Relaxed point defects in Sb2Se2S (R-3m)

Each is one defect in a periodic cell, named by the atoms that it adds and removes. Nearby atoms may have rearranged, and its site needn't be the most stable one. Unless it was free, the lattice is the bulk crystal's, which may come from another functional.

Ca in place of one Sb atom (CaS10Sb19Se20, charge +1), loosely relaxed in r2SCAN+rVV10:
50
Lattice="9.9607 -3.4505 0 -3.9843 2.3003 -9.5197 0 13.802 0" pbc="T T T"
S 4.079 2.294 -9.466
S 1.965 5.713 -9.496
S -3.944 9.15 -9.493
S 3.974 9.465 -9.381
S -1.842 5.612 -9.312
Ca 1.876 1.077 -8.19
Sb -1.916 8.129 -7.772
Sb 3.955 11.426 -7.816
Sb -0.029 11.545 -7.79
Sb 5.887 1.196 -7.69
Sb 4.058 4.5 -7.693
Sb -0.112 4.597 -7.748
Sb 1.998 7.983 -7.706
Sb 5.997 8.016 -7.734
Sb -2.021 14.925 -7.745
Se -0.107 13.792 -6.313
Se -2.009 3.432 -6.161
Se 6.127 3.487 -6.226
Se -0.01 6.897 -6.186
Se 3.971 6.872 -6.153
Se 1.991 10.348 -6.24
Se 5.92 10.313 -6.241
Se -2.021 10.359 -6.192
Se 3.719 0.721 -6.017
Se 2.523 2.861 -6.043
Se 5.863 -1.082 -3.425
Se -0.023 2.343 -3.378
Se 3.943 9.182 -3.375
Se 7.963 9.248 -3.358
Se 1.945 12.663 -3.408
Se 2.024 5.713 -3.318
Se 6.019 5.667 -3.299
Se -0.049 9.174 -3.297
Se 8.043 2.337 -3.247
Se 4.111 2.366 -3.176
Sb 3.924 11.492 -1.907
Sb 7.959 -2.289 -1.841
Sb 1.921 1.107 -1.809
Sb 0.035 4.603 -1.782
Sb 7.958 4.585 -1.751
Sb 5.911 8.086 -1.792
Sb -0.037 11.557 -1.799
Sb 5.921 1.127 -1.7
Sb 4.048 4.618 -1.668
Sb 1.963 8.034 -1.733
S 9.884 -3.401 -0.167
S 3.886 0.042 -0.073
S 5.941 10.26 -0.112
S 4.026 6.957 -0.038
S 1.962 10.344 -0.015

Ca in place of one Sb atom (CaS19Sb37Se38, charge -1), relaxed in r2SCAN+rVV10:
95
Lattice="-3.9843 9.2013 -9.5197 -13.945 3.4505 0 -3.9843 11.5016 9.5197" pbc="T T T"
Sb -15.96 11.49 -7.778
Sb -11.96 11.497 -7.779
Sb -7.978 11.504 -7.777
Se -3.99 6.897 -6.223
Se -5.984 10.344 -6.224
Se -13.954 10.356 -6.223
Se -9.956 10.363 -6.223
Se -15.951 13.786 -6.221
Se -11.977 13.756 -6.214
Se -7.956 13.809 -6.196
Se -5.965 5.746 -3.273
Se -9.952 5.756 -3.285
Se -15.937 9.208 -3.273
Se -11.954 9.208 -3.266
Se -7.971 9.213 -3.276
Se -3.988 9.206 -3.254
Se -9.951 12.639 -3.28
Se -13.961 12.657 -3.263
Se -5.972 12.652 -3.279
Se -15.941 16.083 -3.251
Se -11.997 16.085 -3.314
Se -7.94 16.109 -3.296
Se -17.898 19.537 -3.263
Sb -7.969 11.52 -1.754
Sb -11.948 18.4 -1.756
Sb -7.962 18.409 -1.763
Sb -11.928 4.612 -1.744
Sb -7.94 4.612 -1.722
Sb -3.966 4.591 -1.743
Sb -13.937 8.052 -1.71
Sb -9.938 8.072 -1.728
Sb -5.946 8.064 -1.68
Sb -15.926 11.51 -1.697
Sb -11.94 11.502 -1.697
Sb -17.915 14.949 -1.689
Sb -13.927 14.956 -1.73
Sb -9.945 14.955 -1.722
Sb -5.969 14.956 -1.724
Sb -15.916 18.41 -1.707
S -9.967 3.448 0.005
S -5.984 3.416 -0.011
S -1.985 3.408 -0.009
S -11.948 6.887 0.009
S -7.969 6.894 0.031
S -4.004 6.945 0.033
S -9.98 10.349 -0.007
S -5.947 10.307 0.042
S -13.94 10.37 0.021
S -11.881 13.809 0.01
S -7.994 13.838 -0.026
S -9.969 17.249 0.001
S -17.923 17.254 0.028
S -13.887 17.284 0.013
S -19.914 20.705 0.008
S -15.932 20.696 -0.002
S -11.934 20.709 -0.003
S -15.976 13.781 0.051
Sb -13.965 5.733 1.739
Sb -9.98 5.729 1.746
Sb -11.949 9.185 1.745
Ca -3.988 9.193 1.707
Sb -9.949 12.64 1.742
Sb -11.977 16.079 1.74
Sb -7.993 16.09 1.735
Sb -13.951 19.541 1.745
Sb -9.979 19.536 1.742
Sb -6.004 5.783 1.816
Sb -15.925 9.225 1.801
Sb -7.944 9.155 1.812
Sb -13.967 12.603 1.811
Sb -5.944 12.639 1.8
Sb -15.984 16.096 1.809
Sb -17.944 19.555 1.75
Se -13.934 8.014 3.298
Se -10.002 8.032 3.301
Se -15.824 11.432 3.335
Se -11.903 11.493 3.306
Se -7.937 11.487 3.33
Se -13.943 14.945 3.326
Se -9.948 14.939 3.301
Se -5.992 14.98 3.299
Se -17.927 15.076 3.332
Se -15.915 18.44 3.313
Se -11.947 18.398 3.298
Se -6.073 7.98 3.371
Se -9.969 10.34 6.231
Se -5.955 10.347 6.211
Se -15.929 13.799 6.223
Se -11.947 13.809 6.237
Se -7.962 13.82 6.236
Se -17.913 17.292 6.248
Sb -13.927 12.648 7.784
Sb -9.947 12.662 7.792
Sb -5.948 12.658 7.801
S -3.986 11.496 9.515
